Relaxed surfaces of BiNb7 (Pm-3)

Miller indices refer to the conventional cell with roughly a = 5.3 Å. A slab's termination, or an adsorbate's site, needn't be the most stable one. Unless it was free, the lattice is the bulk crystal's, which may come from another functional.

A (100) slab (3 Bi and 21 Nb atoms), relaxed in r2SCAN with the first 8 atoms held:
24
Lattice="5.323 0 0 0 5.323 0 0 0 29.3628" pbc="T T F"
Bi 0 0 12.713
Nb 2.662 1.386 12.713
Nb 2.662 3.937 12.713
Nb 0 2.662 14.099
Nb 1.386 0 15.375
Nb 3.937 0 15.375
Nb 2.662 2.662 15.375
Nb 0 2.662 16.65
Bi 0 0 7.142
Nb 2.662 1.36 7.699
Nb 2.662 3.963 7.699
Nb 0 2.662 8.68
Nb 1.354 0 10.027
Nb 3.969 0 10.027
Nb 2.662 2.662 10.138
Nb 0 2.662 11.328
Bi 0 0 17.984
Nb 2.662 1.384 18.069
Nb 2.662 3.939 18.069
Nb 0 2.662 19.407
Nb 1.328 0 20.596
Nb 3.995 0 20.596
Nb 2.662 2.662 20.923
Nb 0 2.662 21.853

A (210) slab (10 Bi and 70 Nb atoms), relaxed in r2SCAN:
80
Lattice="5.323 0 0 0 23.8052 0 0 0 26.6826" pbc="T T F"
Bi 0 0.036 7.331
Nb 0 4.619 8.245
Nb 0 16.52 8.169
Nb 2.662 3.444 8.54
Nb 2.662 15.418 8.532
Nb 2.662 17.895 8.634
Nb 2.662 0.461 8.666
Nb 2.662 5.917 8.65
Nb 2.662 12.527 8.705
Nb 1.365 9.791 8.835
Nb 3.959 9.791 8.835
Nb 1.373 21.552 8.801
Nb 3.95 21.552 8.801
Nb 0 2.411 9.23
Nb 0 14.396 9.28
Bi 0 7.207 9.598
Bi 0 19.024 9.637
Nb 0 11.966 10.199
Nb 0 0.028 10.394
Nb 2.662 1.794 10.91
Nb 2.662 7.718 10.908
Nb 2.662 13.706 10.929
Nb 2.662 19.582 10.938
Nb 1.359 4.802 10.995
Nb 3.964 4.802 10.995
Nb 2.662 10.779 11.035
Nb 1.354 16.666 11.01
Nb 3.969 16.666 11.01
Nb 2.662 22.635 11.034
Nb 0 9.55 11.486
Nb 0 21.434 11.482
Bi 0 2.434 12.214
Bi 0 14.28 12.227
Nb 0 7.066 12.687
Nb 0 18.973 12.718
Nb 2.662 8.858 13.24
Nb 1.376 0.024 13.321
Nb 3.947 0.024 13.321
Nb 2.662 5.951 13.341
Nb 2.662 17.854 13.341
Nb 2.662 20.767 13.259
Nb 2.662 3.044 13.442
Nb 1.376 11.879 13.361
Nb 3.947 11.879 13.361
Nb 2.662 14.941 13.423
Nb 0 4.836 13.996
Nb 0 16.735 13.964
Bi 0 9.468 14.469
Bi 0 21.428 14.455
Nb 0 2.353 15.196
Nb 0 14.274 15.201
Nb 2.662 1.124 15.647
Nb 2.662 13.073 15.648
Nb 1.359 7.1 15.688
Nb 3.964 7.1 15.688
Nb 2.662 16.125 15.745
Nb 1.354 19.041 15.672
Nb 3.969 19.041 15.672
Nb 2.662 4.184 15.775
Nb 2.662 10.109 15.772
Nb 2.662 22.002 15.753
Nb 0 11.874 16.289
Nb 0 23.741 16.484
Bi 0 16.684 17.046
Bi 0 4.696 17.085
Nb 0 21.312 17.403
Nb 0 9.491 17.452
Nb 1.365 2.112 17.847
Nb 3.959 2.112 17.847
Nb 1.373 14.156 17.882
Nb 3.95 14.156 17.882
Nb 2.662 5.985 18.033
Nb 2.662 11.441 18.017
Nb 2.662 17.813 18.049
Nb 2.662 23.181 17.978
Nb 2.662 8.458 18.143
Nb 2.662 20.29 18.151
Nb 0 7.283 18.437
Nb 0 19.188 18.514
Bi 0 11.866 19.351

A (111) slab (8 Bi and 56 Nb atoms), relaxed in r2SCAN:
64
Lattice="7.5279 0 0 0 13.0387 0 0 0 27.073" pbc="T T F"
Nb 7.516 13.011 7.787
Nb 4.486 0.688 8.3
Nb 4.659 3.523 8.336
Nb 0.954 10.122 8.346
Nb 2.048 2.286 8.353
Nb 0.764 7.211 8.397
Nb 5.947 8.807 8.351
Bi 7.51 4.359 8.635
Bi 3.791 10.862 8.677
Nb 6.536 1.617 9.649
Nb 1.875 0.046 9.65
Nb 2.916 4.799 9.685
Nb 5.699 6.642 9.693
Nb 2.732 8.143 9.702
Nb 6.62 11.383 9.676
Nb 3.762 2.164 10.591
Nb 0.012 8.708 10.625
Nb 0.955 2.781 11.201
Nb 5.72 4.338 11.184
Nb 0.92 5.926 11.173
Nb 4.685 9.288 11.205
Nb 1.924 10.832 11.21
Nb 4.638 12.492 11.226
Bi 7.521 0.011 12
Bi 3.774 6.515 12.001
Nb 5.675 2.233 12.744
Nb 2.781 3.801 12.731
Nb 6.617 7.008 12.726
Nb 1.917 8.746 12.741
Nb 6.503 10.331 12.75
Nb 2.855 0.486 12.755
Nb 0.012 4.356 13.52
Nb 3.752 10.856 13.552
Nb 0.909 1.687 14.318
Nb 4.789 4.88 14.323
Nb 1.847 6.466 14.332
Nb 4.674 8.203 14.347
Nb 0.983 11.41 14.342
Nb 5.617 12.979 14.329
Bi 3.77 2.163 15.073
Bi 7.518 8.697 15.072
Nb 6.653 2.72 15.847
Nb 1.84 4.38 15.863
Nb 6.607 5.924 15.868
Nb 2.844 9.285 15.9
Nb 5.572 10.874 15.889
Nb 2.809 12.43 15.872
Nb 3.752 6.504 16.448
Nb 0.002 0.009 16.482
Nb 4.756 0.556 17.424
Nb 1.889 2.128 17.423
Nb 4.672 3.829 17.397
Nb 1.032 7.068 17.371
Nb 5.593 8.57 17.38
Nb 0.848 10.413 17.388
Bi 7.501 4.349 18.396
Bi 3.782 10.853 18.438
Nb 2.81 5.09 18.727
Nb 5.345 6.404 18.722
Nb 3 8.001 18.676
Nb 6.632 11.689 18.736
Nb 1.716 12.925 18.72
Nb 6.806 1.485 18.773
Nb 3.776 2.201 19.286

A (211) slab (5 Bi and 35 Nb atoms), relaxed in r2SCAN:
40
Lattice="7.5279 0 0 0 9.2197 0 0 0 24.6043" pbc="T T F"
Bi 7.419 3.024 7.647
Nb 5.053 8.271 7.677
Nb 2.774 4.044 7.814
Nb 0.002 7.532 7.902
Nb 5.515 5.352 8.036
Nb 1.625 0.524 8.143
Nb 4.584 2.425 8.565
Nb 2.901 6.913 8.637
Nb 6.569 0.756 9.548
Nb 0.933 5.413 9.538
Nb 1.779 2.316 10.04
Nb 5.651 6.909 10.107
Bi 3.752 0.03 10.183
Nb 3.763 4.636 10.226
Nb 6.571 3.774 10.591
Nb 0.903 8.503 10.669
Nb 4.765 2.315 11.698
Nb 2.844 6.906 11.79
Nb 1.827 3.796 12.21
Nb 0 1.537 12.302
Bi 0 6.146 12.302
Nb 5.701 8.497 12.394
Nb 4.684 5.387 12.815
Nb 2.763 0.758 12.906
Nb 6.625 3.79 13.935
Nb 0.957 8.519 14.014
Bi 3.776 3.043 14.421
Nb 3.765 7.657 14.378
Nb 1.877 5.384 14.497
Nb 5.749 0.757 14.564
Nb 0.959 2.317 15.057
Nb 6.595 6.88 15.066
Nb 2.944 0.648 16.04
Nb 4.627 5.38 15.967
Nb 5.903 2.549 16.461
Nb 2.013 6.941 16.568
Nb 7.526 4.761 16.702
Nb 4.754 8.248 16.79
Nb 2.475 4.022 16.927
Bi 0.109 0.05 16.957

A (201) slab (10 Bi and 70 Nb atoms), relaxed in r2SCAN:
80
Lattice="10.646 0 0 0 11.9026 0 0 0 26.6826" pbc="T T F"
Nb 2.662 1.085 7.605
Bi 0.033 9.569 8.244
Bi 5.29 9.569 8.244
Nb 2.662 7.975 8.31
Nb 7.985 8.109 8.353
Nb 0.252 0.757 8.586
Nb 5.071 0.757 8.586
Nb 5.336 6.51 8.672
Nb 10.633 6.51 8.672
Nb 1.312 3.551 8.784
Nb 4.011 3.551 8.784
Nb 6.594 3.589 8.755
Nb 9.375 3.589 8.755
Nb 2.662 10.682 9.222
Nb 7.985 10.588 9.288
Nb 2.662 5.893 9.735
Nb 7.985 5.913 9.744
Nb 7.985 1.124 10.195
Nb 2.662 1.143 10.452
Nb 5.326 5.349 10.945
Nb 10.643 5.349 10.945
Nb 1.371 8.344 10.885
Nb 3.952 8.344 10.885
Nb 6.658 8.353 10.892
Nb 9.311 8.353 10.892
Nb 0.043 11.25 10.89
Nb 5.28 11.25 10.89
Bi 5.327 2.34 11.073
Bi 10.642 2.34 11.073
Nb 7.985 3.605 11.541
Nb 2.662 3.629 11.632
Nb 7.985 10.714 12.079
Nb 2.662 10.697 12.152
Nb 2.662 5.915 12.772
Nb 7.985 5.908 12.759
Nb 0.015 10.103 13.22
Nb 5.308 10.103 13.22
Nb 6.724 1.19 13.314
Nb 9.245 1.19 13.314
Bi 0 7.142 13.341
Bi 5.323 7.142 13.341
Nb 1.401 1.191 13.368
Nb 3.922 1.191 13.368
Nb 5.338 4.18 13.463
Nb 10.631 4.18 13.463
Nb 2.662 8.375 13.923
Nb 7.985 8.368 13.91
Nb 7.985 3.586 14.53
Nb 2.662 3.569 14.604
Nb 2.662 10.678 15.142
Nb 7.985 10.654 15.05
Bi 0.004 0.04 15.61
Bi 5.319 0.04 15.61
Nb 0.003 8.934 15.737
Nb 5.32 8.934 15.737
Nb 5.366 3.033 15.793
Nb 10.603 3.033 15.793
Nb 1.335 5.93 15.791
Nb 3.988 5.93 15.791
Nb 6.694 5.939 15.797
Nb 9.275 5.939 15.797
Nb 7.985 1.238 16.231
Nb 2.662 1.257 16.487
Nb 2.662 8.37 16.939
Nb 7.985 8.39 16.948
Nb 2.662 3.695 17.394
Nb 7.985 3.601 17.461
Nb 1.271 10.694 17.928
Nb 4.052 10.694 17.928
Nb 6.635 10.732 17.899
Nb 9.334 10.732 17.899
Nb 0.013 7.773 18.011
Nb 5.31 7.773 18.011
Nb 5.575 1.624 18.097
Nb 10.394 1.624 18.097
Nb 2.662 6.175 18.329
Bi 5.356 4.714 18.439
Bi 10.613 4.714 18.439
Nb 7.985 6.308 18.373
Nb 7.985 1.295 19.078
